Relaxed structures from a DFT study of F at the coincidence interface of Rh(111) with N-terminated wurtzite AlN(000-1)

They can include metastable forms and reference structures, such as a clean host or a free molecule. Learned potentials proposed many of the starting structures, and made any amorphous part.

A periodic cell (Al36FN36Rh83), relaxed in r2SCAN with the first 30 atoms held:
156
Lattice="8.0621 4.6547 0 -8.0621 4.6547 0 0 0 25.6194" pbc="T T T"
N -0.891 1.541 21.264
N -3.59 3.099 21.264
N 1.785 3.099 21.264
N -6.266 4.657 21.264
N -0.891 4.657 21.264
N 4.484 4.657 21.264
N -3.579 6.196 21.264
N 1.796 6.196 21.264
N -0.902 7.754 21.264
Al -2.676 1.566 21.894
Al 2.699 1.566 21.894
Al -0.02 3.099 21.894
Al 5.354 3.098 21.894
Al -2.676 4.632 21.894
Al 2.699 4.632 21.894
Al 0.011 6.221 21.894
Al 2.667 7.753 21.894
Al 0.012 9.287 21.894
Rh -1.791 3.099 24.238
Rh 3.584 3.099 24.238
Rh 0.897 7.754 24.238
Rh -0.451 0.773 24.287
Rh -4.474 3.101 24.287
Rh 0.9 3.101 24.287
Rh -5.821 5.422 24.287
Rh -3.138 5.429 24.287
Rh -0.447 5.422 24.287
Rh 2.237 5.428 24.287
Rh 4.928 5.422 24.287
Rh -1.787 7.756 24.287
Rh -3.121 2.306 0.846
Rh -0.439 2.342 0.847
Rh 2.253 2.306 0.841
Rh -7.186 4.647 0.846
Rh -1.812 4.647 0.846
Rh 3.564 4.646 0.842
Rh -3.127 6.995 0.843
Rh -0.435 6.961 0.846
Rh 2.248 6.995 0.846
Rh 0.897 4.649 0.858
Rh 6.27 4.649 0.859
Rh -4.478 4.65 0.859
Rh -1.782 1.549 3.034
Rh 0.898 1.547 3.03
Rh -5.823 3.878 3.034
Rh -3.135 3.869 3.034
Rh -0.448 3.88 3.036
Rh 2.24 3.869 3.034
Rh 4.926 3.879 3.034
Rh -4.471 6.202 3.034
Rh -1.789 6.202 3.027
Rh 0.904 6.202 3.036
Rh 3.586 6.203 3.028
Rh -0.446 8.524 3.035
Rh -0.449 0.767 5.244
Rh -4.476 3.104 5.244
Rh -1.787 3.096 5.227
Rh 0.9 3.095 5.229
Rh 3.587 3.099 5.232
Rh -5.823 5.425 5.227
Rh -3.128 5.427 5.229
Rh -0.439 5.422 5.244
Rh 2.244 5.43 5.226
Rh 4.926 5.425 5.228
Rh -1.785 7.748 5.227
Rh 0.898 7.752 5.231
Rh -3.129 2.321 7.418
Rh -0.437 2.32 7.428
Rh 2.242 2.322 7.42
Rh -7.153 4.648 7.426
Rh -4.472 4.645 7.432
Rh 0.902 4.65 7.441
Rh -1.789 4.651 7.421
Rh 3.597 4.651 7.42
Rh 6.279 4.652 7.43
Rh -3.131 6.975 7.422
Rh -0.448 6.983 7.428
Rh 2.241 6.969 7.427
Rh -1.75 1.537 9.61
Rh -3.159 3.841 9.614
Rh -5.834 3.9 9.619
Rh -0.461 3.916 9.611
Rh 2.229 3.866 9.565
Rh 4.915 3.889 9.613
Rh -4.446 6.191 9.59
Rh -1.808 6.214 9.65
Rh 0.931 6.198 9.627
Rh 3.593 6.186 9.643
Rh -0.474 8.503 9.623
Rh 0.921 1.549 9.65
Rh -1.769 3.093 11.699
Rh 0.884 7.753 11.726
Rh -0.399 0.651 11.81
Rh -4.638 3.096 11.831
Rh 0.696 3.092 11.834
F 3.014 3.103 11.812
Rh -3.048 5.284 11.815
Rh 2.387 5.274 11.83
Rh -0.394 5.541 11.812
Rh -5.671 5.593 11.818
Rh 5.003 5.565 11.807
Rh -2.035 7.742 11.794
N -5.361 3.098 13.845
N -2.703 4.67 13.837
N 8.042 4.664 13.826
N -0.027 6.193 13.827
N 5.359 6.186 13.832
N -2.679 7.753 13.813
N 0.023 3.1 13.859
N 2.658 4.703 13.86
N -5.406 6.153 13.856
Al -0.903 1.551 14.379
Al -3.582 3.101 14.38
Al 1.817 3.102 14.368
Al -6.288 4.636 14.39
Al -0.903 4.649 14.381
Al 4.459 4.636 14.356
Al -3.607 6.217 14.358
Al 1.769 6.217 14.388
Al -0.913 7.757 14.372
N -0.904 1.553 16.285
N -3.582 3.1 16.287
N 1.798 3.099 16.283
N -6.285 4.639 16.296
N -0.904 4.647 16.287
N 4.471 4.646 16.276
N -3.592 6.209 16.278
N 1.775 6.215 16.295
N -0.898 7.755 16.283
Al 0.002 3.1 16.864
Al 5.368 3.1 16.864
Al -2.695 4.656 16.866
Al 2.682 4.656 16.862
Al 8.052 4.651 16.874
Al -5.38 6.199 16.863
Al -0.011 6.204 16.874
Al 5.368 6.198 16.866
Al 2.684 7.754 16.876
N -0.002 3.1 18.77
N -2.69 4.651 18.771
N 2.685 4.652 18.769
N -5.377 6.202 18.77
N -0.005 6.204 18.775
N 5.372 6.202 18.771
N -2.692 7.754 18.77
N 2.686 7.754 18.777
N -0.005 9.305 18.775
Al -0.897 1.547 19.357
Al -3.587 3.099 19.358
Al 1.788 3.1 19.355
Al -6.272 4.653 19.357
Al -0.897 4.652 19.357
Al 4.477 4.653 19.357
Al -3.585 6.201 19.357
Al 1.79 6.2 19.357
Al -0.903 7.754 19.359

A slab (Al36FN36Rh84, net moment 4.2 μB), relaxed in r2SCAN with the first 30 atoms held:
157
Lattice="8.0621 4.6547 0 -8.0621 4.6547 0 0 0 36.51" pbc="T T F"
N -0.891 1.541 13.892
N -3.589 3.099 13.892
N 1.785 3.099 13.892
N -6.266 4.657 13.892
N -0.891 4.657 13.892
N 4.484 4.657 13.892
N -3.578 6.196 13.892
N 1.796 6.196 13.892
N -0.902 7.754 13.892
Al -2.676 1.566 14.522
Al 2.699 1.566 14.522
Al -0.02 3.099 14.522
Al 5.354 3.098 14.522
Al -2.675 4.632 14.522
Al 2.699 4.632 14.522
Al 0.012 6.221 14.522
Al 2.667 7.753 14.522
Al 0.012 9.287 14.522
Rh -0.451 0.773 16.915
Rh -4.474 3.101 16.915
Rh -1.79 3.099 16.866
Rh 0.9 3.101 16.915
Rh 3.584 3.099 16.866
Rh -5.821 5.422 16.915
Rh -3.138 5.429 16.915
Rh -0.447 5.422 16.915
Rh 2.237 5.428 16.915
Rh 4.928 5.422 16.915
Rh -1.787 7.756 16.915
Rh 0.897 7.754 16.866
F -5.374 6.203 5.059
N -0.001 3.101 6.504
N -5.374 6.202 6.543
N -2.684 7.755 6.504
N 2.688 7.751 6.504
N 2.69 4.647 6.664
N -8.059 4.654 6.664
N -2.69 4.651 6.664
N 0.001 6.202 6.668
N 5.376 6.202 6.664
Al -0.858 1.615 6.996
Al -3.659 3.098 6.996
Al 1.71 3.108 7.002
Al -6.236 4.575 7.002
Al -0.86 4.586 6.999
Al 4.52 4.585 6.996
Al -3.533 6.269 7.001
Al 1.831 6.265 6.999
Al -0.968 7.756 6.999
N -0.901 1.536 8.941
N -3.57 3.1 8.941
N 1.809 3.089 8.93
N -6.269 4.671 8.93
N -0.902 4.663 8.943
N 4.474 4.662 8.941
N -3.599 6.192 8.93
N 1.786 6.19 8.943
N -0.881 7.754 8.943
Al 0.002 3.099 9.466
Al 2.688 4.647 9.499
Al -8.058 4.652 9.499
Al -2.689 4.652 9.499
Al -5.373 6.203 9.521
Al 0.001 6.203 9.502
Al 5.376 6.203 9.501
Al -2.688 7.753 9.466
Al 2.688 7.755 9.466
N 0.001 3.099 11.395
N 2.689 4.648 11.413
N -2.687 4.651 11.413
N -5.373 6.203 11.422
N 0.002 6.204 11.415
N 5.377 6.204 11.414
N -2.688 7.753 11.395
N 2.686 7.755 11.396
N 0.004 9.305 11.413
Al -0.892 1.547 11.974
Al -3.587 3.099 11.974
Al 1.787 3.101 11.978
Al -6.268 4.649 11.978
Al -0.893 4.651 11.973
Al 4.482 4.651 11.974
Al -3.578 6.202 11.978
Al 1.795 6.202 11.973
Al -0.899 7.754 11.973
Rh -3.128 2.303 19.093
Rh -0.446 2.338 19.093
Rh 2.246 2.303 19.093
Rh -7.192 4.644 19.093
Rh -4.484 4.646 19.105
Rh -1.817 4.644 19.093
Rh 0.89 4.646 19.105
Rh 3.558 4.644 19.093
Rh 6.265 4.646 19.105
Rh -3.134 6.992 19.093
Rh -0.441 6.957 19.093
Rh 2.241 6.992 19.093
Rh -1.794 1.541 21.281
Rh 0.885 1.541 21.276
Rh -5.837 3.874 21.281
Rh -3.148 3.86 21.281
Rh -0.462 3.874 21.281
Rh 2.227 3.86 21.281
Rh 4.912 3.874 21.281
Rh -4.481 6.195 21.281
Rh -1.802 6.195 21.276
Rh 0.894 6.195 21.281
Rh 3.573 6.195 21.276
Rh -0.461 8.515 21.281
Rh -0.461 0.763 23.478
Rh -4.492 3.089 23.478
Rh -1.805 3.089 23.478
Rh 0.883 3.089 23.478
Rh 3.57 3.089 23.478
Rh -5.837 5.417 23.478
Rh -3.148 5.418 23.478
Rh -0.462 5.417 23.478
Rh 2.226 5.418 23.478
Rh 4.913 5.417 23.478
Rh -1.804 7.744 23.478
Rh 0.883 7.744 23.478
Rh -3.151 2.313 25.683
Rh -0.464 2.312 25.683
Rh 2.224 2.313 25.683
Rh -7.181 4.64 25.683
Rh -4.495 4.64 25.683
Rh -1.807 4.64 25.683
Rh 0.88 4.64 25.683
Rh 3.568 4.64 25.683
Rh 6.255 4.64 25.683
Rh -3.151 6.966 25.683
Rh -0.464 6.967 25.683
Rh 2.224 6.967 25.683
Rh -1.809 1.536 27.862
Rh 0.879 1.536 27.862
Rh -5.84 3.862 27.862
Rh -3.152 3.863 27.862
Rh -0.465 3.862 27.862
Rh 2.223 3.863 27.862
Rh 4.91 3.862 27.862
Rh -4.496 6.19 27.862
Rh -1.809 6.19 27.862
Rh 0.878 6.19 27.862
Rh 3.566 6.19 27.862
Rh -0.465 8.518 27.862
Rh -0.468 0.758 30.015
Rh -4.5 3.085 30.015
Rh -1.812 3.085 30.015
Rh 0.875 3.085 30.015
Rh 3.562 3.085 30.015
Rh -5.843 5.413 30.015
Rh -3.156 5.412 30.015
Rh -0.469 5.413 30.015
Rh 2.219 5.412 30.015
Rh 4.906 5.413 30.015
Rh -1.812 7.74 30.015
Rh 0.875 7.74 30.015

A slab (Al36FN36Rh84, net moment 6 μB), relaxed in r2SCAN with the first 30 atoms held:
157
Lattice="8.0621 4.6547 0 -8.0621 4.6547 0 0 0 36.51" pbc="T T F"
N -0.891 1.541 13.892
N -3.589 3.099 13.892
N 1.785 3.099 13.892
N -6.266 4.657 13.892
N -0.891 4.657 13.892
N 4.484 4.657 13.892
N -3.578 6.196 13.892
N 1.796 6.196 13.892
N -0.902 7.754 13.892
Al -2.676 1.566 14.522
Al 2.699 1.566 14.522
Al -0.02 3.099 14.522
Al 5.354 3.098 14.522
Al -2.675 4.632 14.522
Al 2.699 4.632 14.522
Al 0.012 6.221 14.522
Al 2.667 7.753 14.522
Al 0.012 9.287 14.522
Rh -0.451 0.773 16.915
Rh -4.474 3.101 16.915
Rh -1.79 3.099 16.866
Rh 0.9 3.101 16.915
Rh 3.584 3.099 16.866
Rh -5.821 5.422 16.915
Rh -3.138 5.429 16.915
Rh -0.447 5.422 16.915
Rh 2.237 5.428 16.915
Rh 4.928 5.422 16.915
Rh -1.787 7.756 16.915
Rh 0.897 7.754 16.866
N 0.001 3.099 6.498
N -2.686 7.754 6.498
N 2.688 7.754 6.498
N -2.686 4.651 6.666
N 2.689 4.651 6.666
N -5.374 6.202 6.666
N 0.001 6.202 6.666
N 5.376 6.202 6.666
N 0.001 9.305 6.666
Al -0.857 1.613 6.997
Al -3.657 3.099 6.997
Al 1.718 3.099 6.997
Al -6.232 4.586 6.997
Al -0.857 4.586 6.997
Al 4.518 4.586 6.997
Al -3.544 6.267 6.997
Al 1.83 6.267 6.997
Al -0.97 7.754 6.997
N -0.9 1.537 8.942
N -3.571 3.099 8.942
N 1.804 3.099 8.942
N -6.275 4.661 8.942
N -0.9 4.661 8.942
N 4.474 4.661 8.942
N -3.588 6.192 8.942
N 1.787 6.192 8.942
N -0.883 7.754 8.942
Al 0.001 3.099 9.47
Al -2.686 4.65 9.5
Al 2.689 4.65 9.5
Al -5.373 6.203 9.5
Al 0.001 6.203 9.5
Al 5.376 6.203 9.5
Al -2.687 7.754 9.47
Al 2.688 7.754 9.47
Al 0.001 9.305 9.5
N 0 3.099 11.398
N -2.685 4.649 11.414
N 2.689 4.649 11.415
N -5.373 6.203 11.415
N 0.002 6.204 11.414
N 5.377 6.204 11.414
N -2.688 7.754 11.398
N 2.687 7.754 11.399
N 0.002 9.304 11.415
Al -0.892 1.547 11.974
Al -3.586 3.099 11.974
Al 1.788 3.099 11.974
Al -6.267 4.651 11.974
Al -0.892 4.651 11.974
Al 4.482 4.651 11.974
Al -3.58 6.202 11.974
Al 1.795 6.202 11.974
Al -0.899 7.754 11.974
Rh -3.124 2.305 19.091
Rh -0.441 2.34 19.093
Rh 2.251 2.305 19.093
Rh -7.187 4.647 19.094
Rh -4.48 4.649 19.105
Rh -1.812 4.647 19.093
Rh 0.895 4.649 19.104
Rh 3.562 4.647 19.093
Rh 6.27 4.648 19.105
Rh -3.13 6.995 19.092
Rh -0.437 6.96 19.093
Rh 2.245 6.995 19.093
Rh -1.787 1.546 21.281
Rh 0.893 1.548 21.278
Rh -5.826 3.877 21.283
Rh -3.14 3.865 21.279
Rh -0.454 3.879 21.28
Rh 2.235 3.865 21.28
Rh 4.921 3.879 21.28
Rh -4.472 6.2 21.281
Rh -1.794 6.2 21.275
Rh 0.902 6.199 21.281
Rh 3.58 6.2 21.275
Rh -0.455 8.518 21.282
Rh -0.45 0.769 23.477
Rh -4.484 3.098 23.474
Rh -1.792 3.095 23.48
Rh 0.894 3.092 23.474
Rh 3.579 3.095 23.48
Rh -5.826 5.423 23.477
Rh -3.14 5.423 23.479
Rh -0.452 5.426 23.479
Rh 2.237 5.427 23.479
Rh 4.925 5.422 23.479
Rh -1.79 7.752 23.474
Rh 0.893 7.751 23.478
Rh -3.141 2.323 25.675
Rh -0.455 2.322 25.686
Rh 2.242 2.323 25.686
Rh -7.168 4.648 25.675
Rh -1.793 4.648 25.682
Rh 0.893 4.644 25.676
Rh 3.581 4.648 25.682
Rh -4.477 4.651 25.686
Rh 6.264 4.651 25.686
Rh -3.135 6.976 25.676
Rh -0.45 6.97 25.686
Rh 2.236 6.969 25.686
Rh 0.893 1.544 27.846
Rh -5.826 3.871 27.846
Rh -0.45 8.527 27.846
Rh -1.773 1.532 27.904
Rh -3.135 3.867 27.854
Rh -0.447 3.877 27.854
Rh 2.234 3.877 27.854
Rh 4.922 3.866 27.854
Rh -4.503 6.187 27.904
Rh -1.8 6.199 27.854
Rh 0.893 6.224 27.904
Rh 3.587 6.199 27.854
Rh -0.486 0.787 30.026
Rh -4.46 3.081 30.001
Rh -1.795 3.108 30.015
Rh 0.891 3.122 30.001
Rh 3.576 3.108 30.015
Rh -5.795 5.441 30.025
Rh -3.13 5.413 30.016
Rh -0.465 5.418 30.016
Rh 2.247 5.417 30.015
Rh 4.912 5.414 30.016
Rh -1.822 7.735 30.001
Rh 0.891 7.71 30.026
F -7.175 4.643 31.586

A slab (Al36FN36Rh84, net moment 7.3 μB), relaxed in r2SCAN with the first 30 atoms held:
157
Lattice="8.0621 4.6547 0 -8.0621 4.6547 0 0 0 36.51" pbc="T T F"
N -0.891 1.541 13.892
N -3.589 3.099 13.892
N 1.785 3.099 13.892
N -6.266 4.657 13.892
N -0.891 4.657 13.892
N 4.484 4.657 13.892
N -3.578 6.196 13.892
N 1.796 6.196 13.892
N -0.902 7.754 13.892
Al -2.676 1.566 14.522
Al 2.699 1.566 14.522
Al -0.02 3.099 14.522
Al 5.354 3.098 14.522
Al -2.675 4.632 14.522
Al 2.699 4.632 14.522
Al 0.012 6.221 14.522
Al 2.667 7.753 14.522
Al 0.012 9.287 14.522
Rh -0.451 0.773 16.915
Rh -4.474 3.101 16.915
Rh -1.79 3.099 16.866
Rh 0.9 3.101 16.915
Rh 3.584 3.099 16.866
Rh -5.821 5.422 16.915
Rh -3.138 5.429 16.915
Rh -0.447 5.422 16.915
Rh 2.237 5.428 16.915
Rh 4.928 5.422 16.915
Rh -1.787 7.756 16.915
Rh 0.897 7.754 16.866
N 0.001 3.099 6.497
N -2.686 7.754 6.497
N 2.688 7.754 6.497
N -2.686 4.651 6.666
N 2.688 4.651 6.666
N -5.374 6.202 6.665
N 0.001 6.202 6.666
N 5.376 6.202 6.665
N 0.001 9.305 6.665
Al -0.857 1.613 6.997
Al -3.657 3.099 6.997
Al 1.717 3.099 6.997
Al -6.232 4.586 6.997
Al -0.857 4.586 6.997
Al 4.518 4.586 6.997
Al -3.544 6.267 6.997
Al 1.83 6.267 6.997
Al -0.97 7.754 6.997
N -0.9 1.537 8.941
N -3.571 3.099 8.941
N 1.804 3.099 8.941
N -6.275 4.661 8.941
N -0.9 4.661 8.941
N 4.474 4.661 8.942
N -3.588 6.192 8.941
N 1.787 6.192 8.942
N -0.883 7.754 8.941
Al 0.001 3.099 9.47
Al -2.686 4.65 9.5
Al 2.689 4.65 9.5
Al -5.373 6.203 9.5
Al 0.001 6.203 9.5
Al 5.376 6.203 9.5
Al -2.687 7.754 9.47
Al 2.688 7.754 9.47
Al 0.001 9.305 9.5
N 0 3.099 11.398
N -2.685 4.649 11.414
N 2.689 4.649 11.414
N -5.373 6.203 11.414
N 0.002 6.204 11.414
N 5.377 6.204 11.414
N -2.688 7.754 11.399
N 2.687 7.754 11.399
N 0.002 9.304 11.414
Al -0.893 1.547 11.974
Al -3.586 3.099 11.974
Al 1.788 3.099 11.974
Al -6.267 4.651 11.974
Al -0.893 4.651 11.974
Al 4.482 4.651 11.974
Al -3.58 6.202 11.974
Al 1.795 6.202 11.974
Al -0.899 7.754 11.974
Rh -3.124 2.306 19.093
Rh -0.442 2.341 19.093
Rh 2.25 2.306 19.093
Rh -7.187 4.647 19.093
Rh -4.48 4.648 19.105
Rh -1.812 4.647 19.093
Rh 0.894 4.649 19.105
Rh 3.562 4.647 19.093
Rh 6.269 4.649 19.105
Rh -3.129 6.995 19.093
Rh -0.437 6.96 19.093
Rh 2.246 6.995 19.093
Rh -1.786 1.546 21.28
Rh 0.895 1.545 21.277
Rh -5.829 3.879 21.28
Rh -3.14 3.865 21.28
Rh -0.455 3.879 21.281
Rh 2.234 3.865 21.28
Rh 4.92 3.88 21.28
Rh -4.473 6.2 21.28
Rh -1.794 6.203 21.277
Rh 0.901 6.2 21.28
Rh 3.579 6.2 21.277
Rh -0.453 8.52 21.281
Rh -0.451 0.772 23.478
Rh -4.479 3.096 23.477
Rh -1.794 3.096 23.481
Rh 0.891 3.096 23.478
Rh 3.58 3.096 23.478
Rh -5.826 5.424 23.477
Rh -3.137 5.423 23.478
Rh -0.453 5.422 23.477
Rh 2.237 5.425 23.477
Rh 4.924 5.426 23.477
Rh -1.794 7.751 23.478
Rh 0.893 7.751 23.477
Rh -3.138 2.322 25.687
Rh -0.451 2.32 25.687
Rh 2.237 2.322 25.683
Rh -7.168 4.648 25.684
Rh -1.793 4.648 25.688
Rh 0.896 4.65 25.676
Rh 3.581 4.648 25.684
Rh 6.268 4.645 25.677
Rh -4.484 4.65 25.677
Rh -3.139 6.975 25.683
Rh -0.45 6.976 25.683
Rh 2.236 6.976 25.683
Rh 0.89 1.546 27.857
Rh -1.796 1.557 27.88
Rh -5.822 3.872 27.858
Rh -3.128 3.867 27.88
Rh -0.462 3.865 27.881
Rh 2.233 3.873 27.858
Rh 4.926 3.875 27.858
Rh -4.481 6.196 27.858
Rh -1.794 6.197 27.856
Rh 0.891 6.196 27.857
Rh 3.582 6.201 27.857
Rh -0.453 8.53 27.858
Rh -0.444 0.751 30.008
Rh -4.503 3.095 30.008
Rh 0.908 3.096 30.008
Rh 3.578 3.095 30.011
Rh -5.829 5.423 30.009
Rh -3.151 5.438 30.008
Rh -0.443 5.438 30.008
Rh 2.234 5.422 30.009
Rh 4.912 5.407 30.008
Rh -1.797 7.749 30.009
Rh 0.89 7.75 30.011
Rh -1.798 3.094 30.068
F -1.803 3.092 32.004

A slab (Al36FN36Rh83, net moment 2.9 μB), relaxed in r2SCAN with the first 30 atoms held:
156
Lattice="8.0621 4.6547 0 -8.0621 4.6547 0 0 0 36.51" pbc="T T F"
N -0.891 1.541 13.892
N -3.589 3.099 13.892
N 1.785 3.099 13.892
N -6.266 4.657 13.892
N -0.891 4.657 13.892
N 4.484 4.657 13.892
N -3.578 6.196 13.892
N 1.796 6.196 13.892
N -0.902 7.754 13.892
Al -2.676 1.566 14.522
Al 2.699 1.566 14.522
Al -0.02 3.099 14.522
Al 5.354 3.098 14.522
Al -2.675 4.632 14.522
Al 2.699 4.632 14.522
Al 0.012 6.221 14.522
Al 2.667 7.753 14.522
Al 0.012 9.287 14.522
Rh -0.451 0.773 16.915
Rh -4.474 3.101 16.915
Rh -1.79 3.099 16.866
Rh 0.9 3.101 16.915
Rh 3.584 3.099 16.866
Rh -5.821 5.422 16.915
Rh -3.138 5.429 16.915
Rh -0.447 5.422 16.915
Rh 2.237 5.428 16.915
Rh 4.928 5.422 16.915
Rh -1.787 7.756 16.915
Rh 0.897 7.754 16.866
N 0.002 3.099 6.495
N -2.685 7.754 6.496
N 2.688 7.754 6.495
N -2.686 4.651 6.665
N 2.69 4.651 6.666
N -5.372 6.202 6.666
N 0.001 6.202 6.666
N 5.376 6.202 6.666
N 0.001 9.306 6.666
Al -0.856 1.614 6.997
Al -3.658 3.099 6.997
Al 1.717 3.099 6.997
Al -6.231 4.584 6.997
Al -0.856 4.584 6.997
Al 4.52 4.584 6.998
Al -3.542 6.269 6.998
Al 1.831 6.268 6.997
Al -0.971 7.754 6.998
N -0.9 1.537 8.942
N -3.571 3.099 8.941
N 1.804 3.099 8.941
N -6.275 4.661 8.941
N -0.9 4.661 8.942
N 4.474 4.661 8.943
N -3.588 6.192 8.943
N 1.787 6.192 8.941
N -0.883 7.754 8.942
Al 0.001 3.099 9.47
Al -2.686 4.65 9.5
Al 2.689 4.651 9.5
Al -5.374 6.202 9.5
Al 0.002 6.203 9.5
Al 5.376 6.203 9.5
Al -2.686 7.754 9.471
Al 2.688 7.754 9.471
Al 0.002 9.305 9.501
N 0 3.099 11.398
N -2.685 4.649 11.414
N 2.689 4.649 11.415
N -5.373 6.203 11.415
N 0.002 6.203 11.415
N 5.377 6.204 11.414
N -2.688 7.754 11.399
N 2.687 7.754 11.399
N 0.002 9.304 11.415
Al -0.892 1.547 11.975
Al -3.586 3.099 11.974
Al 1.788 3.099 11.974
Al -6.267 4.651 11.975
Al -0.892 4.651 11.974
Al 4.482 4.651 11.974
Al -3.58 6.201 11.974
Al 1.795 6.202 11.974
Al -0.899 7.754 11.974
Rh -3.123 2.307 19.093
Rh -0.441 2.341 19.092
Rh 2.251 2.306 19.091
Rh -7.188 4.648 19.093
Rh -1.812 4.647 19.092
Rh 0.895 4.648 19.104
Rh 3.561 4.647 19.093
Rh 6.269 4.65 19.105
Rh -4.48 4.65 19.107
Rh -3.13 6.995 19.095
Rh -0.437 6.96 19.093
Rh 2.245 6.996 19.092
Rh -1.789 1.545 21.282
Rh 0.89 1.545 21.278
Rh -5.829 3.88 21.281
Rh -3.14 3.866 21.282
Rh -0.454 3.88 21.279
Rh 2.234 3.87 21.283
Rh 4.92 3.879 21.281
Rh -4.471 6.2 21.282
Rh -1.794 6.2 21.277
Rh 0.901 6.204 21.281
Rh 3.581 6.201 21.273
Rh -0.453 8.521 21.277
Rh -0.447 0.773 23.471
Rh -4.479 3.099 23.477
Rh -1.791 3.095 23.476
Rh 0.895 3.096 23.482
Rh 3.58 3.094 23.475
Rh -5.824 5.426 23.475
Rh -3.134 5.423 23.491
Rh -0.449 5.422 23.475
Rh 2.236 5.421 23.471
Rh 4.918 5.421 23.483
Rh -1.796 7.749 23.476
Rh 0.893 7.757 23.484
Rh -3.137 2.325 25.682
Rh -0.446 2.322 25.688
Rh 2.234 2.323 25.68
Rh -7.166 4.641 25.677
Rh -4.489 4.643 25.692
Rh -1.794 4.648 25.675
Rh 0.894 4.646 25.688
Rh 3.589 4.65 25.677
Rh 6.281 4.653 25.666
Rh -3.137 6.985 25.69
Rh -0.453 6.974 25.681
Rh 2.24 6.962 25.665
Rh -1.793 1.547 27.849
Rh -4.497 6.208 27.847
Rh 3.575 6.202 27.845
Rh -0.455 8.531 27.846
Rh 0.89 1.578 27.89
Rh -5.84 3.898 27.89
Rh -3.137 3.881 27.854
Rh -0.422 3.855 27.896
Rh 2.208 3.859 27.891
Rh 4.893 3.87 27.891
Rh -1.802 6.196 27.852
Rh 0.892 6.197 27.85
Rh -0.483 0.76 29.979
Rh -4.482 3.096 30.011
Rh -1.804 3.088 29.982
Rh 3.587 3.125 30.018
Rh -5.847 5.402 30.017
Rh -3.104 5.402 29.998
Rh -0.452 5.436 29.981
Rh 4.911 5.434 30.004
Rh 2.231 5.454 29.979
Rh -1.794 7.749 30.011
Rh 0.877 7.754 30.006
F 2.383 2.235 31.474
